Relaxed structures from a DFT study of Si(OEt)4 adsorbed on Si(100)-(2×1), with one H on each dimer atom

They can include metastable forms and reference structures, such as a clean host or a free molecule. Learned potentials proposed many of the starting structures, and made any amorphous part.

A slab (C8H44O4Si57), relaxed in r2SCAN+rVV10 with the first 32 atoms held:
113
Lattice="10.8715 0 0 0 10.8715 0 0 0 34" pbc="T T F"
H 0.806 0.806 5.006
H 6.239 0.804 5
H 1.912 1.912 5.006
H 7.35 1.914 5
H 3.524 3.524 5.006
H 8.957 3.522 5
H 4.63 4.63 5.006
H 10.068 4.632 5
H 0.804 6.239 5
H 6.242 6.242 5.006
H 7.348 7.348 5.006
H 1.914 7.35 5
H 3.522 8.957 5
H 8.959 8.959 5.006
H 4.632 10.068 5
H 10.066 10.066 5.006
Si 0 0 5.928
Si 5.436 0 5.928
Si 2.718 2.718 5.928
Si 8.154 2.718 5.928
Si 0 5.436 5.928
Si 5.436 5.436 5.928
Si 2.718 8.154 5.928
Si 8.154 8.154 5.928
Si 4.077 1.359 7.287
Si 9.513 1.359 7.287
Si 1.359 4.077 7.287
Si 6.795 4.077 7.287
Si 4.077 6.795 7.287
Si 9.513 6.795 7.287
Si 1.359 9.513 7.287
Si 6.795 9.513 7.287
Si 8.13 0.024 8.644
Si 5.46 2.694 8.643
Si 10.849 2.741 8.645
Si 8.177 5.412 8.643
Si 2.695 5.459 8.643
Si 0.023 8.132 8.644
Si 5.413 8.177 8.645
Si 2.741 10.849 8.644
Si 1.36 1.36 9.919
Si 4.079 4.076 9.915
Si 6.795 6.793 9.917
Si 9.512 9.514 9.919
Si 6.794 1.358 10.085
Si 9.512 4.077 10.085
Si 1.36 6.797 10.082
Si 4.076 9.514 10.085
Si 10.869 0.004 11.234
Si 2.723 2.717 11.233
Si 5.436 5.433 11.232
Si 8.153 8.152 11.232
Si 5.434 0 11.488
Si 8.151 2.718 11.485
Si 0.001 5.439 11.482
Si 2.717 8.155 11.486
Si 9.584 1.284 12.728
Si 4.003 1.439 12.732
Si 1.44 4.005 12.717
Si 6.715 4.149 12.727
Si 4.152 6.715 12.723
Si 9.44 6.873 12.725
Si 6.871 9.434 12.723
Si 1.279 9.591 12.725
Si 2.201 0.517 13.937
Si 0.506 2.221 13.933
Si 3.226 4.928 13.946
Si 7.65 5.94 13.937
Si 5.948 7.636 13.936
Si 10.361 8.667 13.946
Si 8.653 10.366 13.943
Si 4.93 3.225 13.959
H 2.55 0.156 15.341
H 0.157 2.609 15.332
H 2.841 5.312 15.337
H 8.02 5.575 15.337
H 5.574 7.981 15.337
H 10.746 8.288 15.34
H 8.263 10.731 15.331
H 5.31 2.85 15.353
H 7.978 2.933 15.676
H 5.81 10.079 16.327
H 9.094 1.843 16.509
H 3.511 9.121 16.453
H 4.626 0.486 16.621
H 8.376 8.204 16.63
C 8.28 2.559 16.662
H 9.566 4.23 17.086
C 5.082 10.461 17.055
O 7.147 1.888 17.21
C 4.038 9.415 17.363
C 8.73 3.7 17.548
H 7.914 4.408 17.702
C 8.126 8.192 17.694
H 7.041 8.253 17.794
H 4.5 8.525 17.794
O 8.437 10.591 17.801
H 8.459 7.24 18.112
H 3.308 9.804 18.075
Si 7.208 0.667 18.281
H 9.885 9.266 18.329
O 5.749 10.821 18.267
C 8.798 9.349 18.404
H 9.053 3.326 18.522
H 5.726 3.131 19.418
H 8.539 9.358 19.469
O 7.494 1.085 19.823
C 6.163 3.04 20.414
H 7.055 3.667 20.454
H 5.615 0.97 20.68
C 6.51 1.599 20.723
H 5.441 3.417 21.142
H 6.937 1.512 21.724

A slab (C8H44O4Si57), relaxed in r2SCAN+rVV10 with the first 32 atoms held:
113
Lattice="10.8715 0 0 0 10.8715 0 0 0 34" pbc="T T F"
H 0.806 0.806 5.006
H 6.239 0.804 5
H 1.912 1.912 5.006
H 7.35 1.914 5
H 3.524 3.524 5.006
H 8.957 3.522 5
H 4.63 4.63 5.006
H 10.068 4.632 5
H 0.804 6.239 5
H 6.242 6.242 5.006
H 7.348 7.348 5.006
H 1.914 7.35 5
H 3.522 8.957 5
H 8.959 8.959 5.006
H 4.632 10.068 5
H 10.066 10.066 5.006
Si 0 0 5.928
Si 5.436 0 5.928
Si 2.718 2.718 5.928
Si 8.154 2.718 5.928
Si 0 5.436 5.928
Si 5.436 5.436 5.928
Si 2.718 8.154 5.928
Si 8.154 8.154 5.928
Si 4.077 1.359 7.287
Si 9.513 1.359 7.287
Si 1.359 4.077 7.287
Si 6.795 4.077 7.287
Si 4.077 6.795 7.287
Si 9.513 6.795 7.287
Si 1.359 9.513 7.287
Si 6.795 9.513 7.287
Si 8.131 0.025 8.644
Si 5.459 2.696 8.644
Si 10.848 2.741 8.643
Si 8.177 5.413 8.643
Si 2.695 5.46 8.644
Si 0.024 8.131 8.644
Si 5.412 8.177 8.643
Si 2.741 10.847 8.643
Si 1.357 1.356 9.915
Si 4.078 4.08 9.919
Si 6.794 6.794 9.916
Si 9.514 9.514 9.918
Si 6.794 1.36 10.085
Si 9.512 4.077 10.083
Si 1.36 6.796 10.086
Si 4.075 9.511 10.085
Si 2.713 2.719 11.226
Si 5.438 5.438 11.237
Si 8.15 8.157 11.228
Si 0.002 10.869 11.237
Si 8.153 2.72 11.486
Si 0 5.436 11.483
Si 2.719 8.153 11.492
Si 5.434 10.869 11.482
Si 9.589 1.284 12.724
Si 3.996 1.436 12.712
Si 1.437 4.001 12.723
Si 6.719 4.153 12.731
Si 4.157 6.718 12.732
Si 9.432 6.873 12.715
Si 6.867 9.434 12.725
Si 1.283 9.588 12.738
Si 2.212 0.516 13.944
Si 0.504 2.215 13.944
Si 4.924 3.218 13.937
Si 3.226 4.927 13.943
Si 7.648 5.95 13.941
Si 10.351 8.662 13.94
Si 8.654 10.368 13.941
Si 5.941 7.65 13.957
H 2.61 0.155 15.337
H 0.118 2.592 15.338
H 5.298 2.811 15.324
H 2.842 5.291 15.334
H 8.054 5.582 15.33
H 10.699 8.274 15.338
H 8.279 10.745 15.337
H 5.57 8.03 15.351
H 2.955 8.442 15.759
H 1.77 7.294 16.396
H 2.49 2.78 16.537
H 5.232 4.947 16.545
C 2.542 8.016 16.681
H 7.442 3.879 16.993
H 1.175 9.642 17.029
H 6.355 6.111 17.254
O 3.615 7.338 17.332
C 5.8 5.188 17.454
C 2.635 2.751 17.619
C 1.965 9.105 17.56
O 2.299 5.142 17.735
H 3.705 2.821 17.823
C 6.737 4.058 17.807
H 2.74 9.82 17.839
H 2.274 1.788 17.986
H 6.181 3.137 17.987
H 0.813 3.802 18.097
C 1.887 3.889 18.28
Si 3.442 6.102 18.375
O 4.907 5.416 18.544
H 1.541 8.679 18.471
H 7.301 4.3 18.709
H 2.041 3.882 19.365
H 4.855 8.45 19.713
O 2.951 6.491 19.873
H 3.409 9.069 20.523
C 4.265 8.401 20.631
C 3.807 6.985 20.904
H 4.667 6.316 21.011
H 4.884 8.762 21.455
H 3.227 6.94 21.829

A slab (C8H44O4Si57), relaxed in r2SCAN+rVV10 with the first 32 atoms held:
113
Lattice="10.8715 0 0 0 10.8715 0 0 0 34" pbc="T T F"
H 0.806 0.806 5.006
H 6.239 0.804 5
H 1.912 1.912 5.006
H 7.35 1.914 5
H 3.524 3.524 5.006
H 8.957 3.522 5
H 4.63 4.63 5.006
H 10.068 4.632 5
H 0.804 6.239 5
H 6.242 6.242 5.006
H 7.348 7.348 5.006
H 1.914 7.35 5
H 3.522 8.957 5
H 8.959 8.959 5.006
H 4.632 10.068 5
H 10.066 10.066 5.006
Si 0 0 5.928
Si 5.436 0 5.928
Si 2.718 2.718 5.928
Si 8.154 2.718 5.928
Si 0 5.436 5.928
Si 5.436 5.436 5.928
Si 2.718 8.154 5.928
Si 8.154 8.154 5.928
Si 4.077 1.359 7.287
Si 9.513 1.359 7.287
Si 1.359 4.077 7.287
Si 6.795 4.077 7.287
Si 4.077 6.795 7.287
Si 9.513 6.795 7.287
Si 1.359 9.513 7.287
Si 6.795 9.513 7.287
Si 8.131 0.024 8.643
Si 5.46 2.696 8.644
Si 10.847 2.742 8.644
Si 8.176 5.412 8.644
Si 2.696 5.459 8.644
Si 0.025 8.13 8.643
Si 5.413 8.177 8.644
Si 2.741 10.848 8.643
Si 1.357 1.358 9.915
Si 4.079 4.079 9.919
Si 6.793 6.794 9.919
Si 9.514 9.513 9.914
Si 6.796 1.362 10.085
Si 9.51 4.076 10.085
Si 1.36 6.794 10.084
Si 4.077 9.513 10.084
Si 10.869 0.002 11.233
Si 2.718 2.716 11.227
Si 5.434 5.438 11.241
Si 8.158 8.152 11.227
Si 5.437 0.002 11.482
Si 8.152 2.72 11.492
Si -0.001 5.434 11.484
Si 2.719 8.152 11.485
Si 9.588 1.283 12.732
Si 4.004 1.44 12.72
Si 1.439 3.999 12.717
Si 6.715 4.155 12.736
Si 4.15 6.72 12.736
Si 9.435 6.869 12.724
Si 6.875 9.436 12.714
Si 1.281 9.588 12.72
Si 2.217 0.503 13.934
Si 0.514 2.209 13.94
Si 3.217 4.928 13.95
Si 5.949 7.653 13.939
Si 10.366 8.659 13.941
Si 8.66 10.359 13.943
Si 4.921 3.228 13.951
Si 7.646 5.947 13.95
H 2.604 0.109 15.322
H 0.147 2.592 15.335
H 5.296 2.839 15.338
H 2.8 5.293 15.334
H 8.036 5.581 15.344
H 5.588 8.071 15.322
H 10.746 8.282 15.337
H 8.278 10.725 15.339
H 7.723 2.757 15.885
H 2.696 2.915 16.373
H 3.816 7.19 16.565
C 8.078 2.686 16.916
H 9.143 2.923 16.928
H 3.765 1.779 17.21
H 1.376 1.016 17.296
H 7.948 1.656 17.253
O 4.879 5.602 17.274
C 2.943 2.489 17.355
H 7.426 4.668 17.454
C 4.16 6.814 17.533
H 5.938 8.019 17.625
O 5.938 3.274 17.837
C 7.322 3.638 17.812
C 1.734 1.81 17.953
H 0.927 2.531 18.096
H 3.27 6.604 18.138
O 3.358 3.533 18.229
C 5.045 7.828 18.222
Si 4.774 4.321 18.273
H 4.51 8.771 18.351
H 7.714 3.596 18.834
H 1.982 1.374 18.922
H 5.351 7.46 19.201
O 4.918 4.907 19.785
H 5.521 2.322 20.448
H 3.534 3.794 20.841
C 4.55 4.183 20.959
C 5.52 3.057 21.255
H 6.534 3.444 21.369
H 4.543 4.907 21.776
H 5.239 2.55 22.181

A slab (C8H44O4Si57), relaxed in r2SCAN+rVV10 with the first 32 atoms held:
113
Lattice="10.8715 0 0 0 10.8715 0 0 0 34" pbc="T T F"
H 0.806 0.806 5.006
H 6.239 0.804 5
H 1.912 1.912 5.006
H 7.35 1.914 5
H 3.524 3.524 5.006
H 8.957 3.522 5
H 4.63 4.63 5.006
H 10.068 4.632 5
H 0.804 6.239 5
H 6.242 6.242 5.006
H 7.348 7.348 5.006
H 1.914 7.35 5
H 3.522 8.957 5
H 8.959 8.959 5.006
H 4.632 10.068 5
H 10.066 10.066 5.006
Si 0 0 5.928
Si 5.436 0 5.928
Si 2.718 2.718 5.928
Si 8.154 2.718 5.928
Si 0 5.436 5.928
Si 5.436 5.436 5.928
Si 2.718 8.154 5.928
Si 8.154 8.154 5.928
Si 4.077 1.359 7.287
Si 9.513 1.359 7.287
Si 1.359 4.077 7.287
Si 6.795 4.077 7.287
Si 4.077 6.795 7.287
Si 9.513 6.795 7.287
Si 1.359 9.513 7.287
Si 6.795 9.513 7.287
Si 8.131 0.025 8.644
Si 5.459 2.695 8.645
Si 10.848 2.74 8.644
Si 8.177 5.413 8.642
Si 2.696 5.459 8.644
Si 0.025 8.13 8.644
Si 5.412 8.177 8.644
Si 2.742 10.847 8.643
Si 1.359 1.356 9.916
Si 4.078 4.078 9.92
Si 6.794 6.794 9.915
Si 9.514 9.513 9.916
Si 6.793 1.358 10.086
Si 9.512 4.077 10.083
Si 1.362 6.796 10.085
Si 4.076 9.513 10.086
Si 2.716 2.715 11.23
Si 5.438 5.438 11.235
Si 8.151 8.156 11.227
Si 0.002 10.868 11.235
Si 5.434 -0.001 11.487
Si 8.152 2.719 11.485
Si 0.001 5.435 11.481
Si 2.721 8.154 11.491
Si 9.589 1.282 12.721
Si 3.999 1.439 12.726
Si 1.438 4.001 12.72
Si 6.718 4.152 12.729
Si 4.159 6.72 12.73
Si 9.435 6.873 12.713
Si 6.868 9.431 12.725
Si 1.283 9.588 12.735
Si 2.21 0.512 13.948
Si 0.503 2.215 13.94
Si 4.924 3.229 13.948
Si 3.223 4.932 13.938
Si 7.654 5.943 13.938
Si 10.353 8.661 13.94
Si 8.656 10.367 13.94
Si 5.947 7.645 13.958
H 2.594 0.139 15.344
H 0.107 2.594 15.329
H 5.293 2.839 15.341
H 2.819 5.315 15.315
H 8.074 5.557 15.317
H 5.58 8.037 15.349
H 10.707 8.277 15.338
H 8.282 10.743 15.336
H 2.098 7.616 15.932
H 2.931 2.957 16.491
H 6.834 4.004 16.916
H 3.497 8.005 16.933
H 1.54 3.898 17.049
C 2.458 7.662 16.967
H 6.883 6.502 17.115
O 4.957 5.888 17.293
H 1.597 9.597 17.333
H 1.184 1.46 17.438
C 2.361 3.255 17.381
O 2.39 6.338 17.498
C 6.294 5.891 17.804
H 0.574 8.24 17.833
C 1.602 8.602 17.785
C 6.858 4.49 17.893
C 1.838 2.033 18.098
H 7.894 4.522 18.237
Si 3.636 5.548 18.18
O 3.214 3.983 18.259
H 2.662 1.391 18.413
H 6.28 3.883 18.592
H 6.306 6.376 18.784
H 1.988 8.687 18.802
H 1.267 2.323 18.982
O 3.992 5.998 19.701
H 1.306 5.679 20.122
H 3.338 4.413 20.85
C 3.327 5.507 20.866
C 1.906 6.019 20.969
H 1.889 7.11 20.982
H 3.919 5.841 21.72
H 1.441 5.655 21.887

The free adsorbate (C8H20O4Si), relaxed in r2SCAN+rVV10:
33
C8H20O4Si
Si 0.226 0.043 -0.086
C -0.885 2.237 2.197
C -0.448 0.806 2.423
O 0.532 0.393 1.47
H -1.359 2.349 1.22
H -0.028 2.912 2.24
H -1.602 2.538 2.963
H -1.306 0.129 2.377
H 0.017 0.697 3.406
C -3.161 -1.813 -0.947
C -1.876 -1.105 -1.303
O -1.218 -0.708 -0.1
H -3.686 -2.125 -1.851
H -2.956 -2.698 -0.343
H -3.814 -1.152 -0.376
H -1.218 -1.768 -1.878
H -2.074 -0.219 -1.915
C 1.81 2.983 -0.623
C 1.209 2.034 -1.638
O 0.105 1.31 -1.093
H 1.057 3.684 -0.261
H 2.21 2.436 0.232
H 2.624 3.554 -1.077
H 0.821 2.585 -2.497
H 1.963 1.328 -2.001
C 1.246 -3.22 -0.161
C 2.04 -1.953 0.072
O 1.473 -0.847 -0.63
H 1.19 -3.445 -1.227
H 1.721 -4.064 0.344
H 0.23 -3.116 0.225
H 2.096 -1.719 1.141
H 3.061 -2.065 -0.3
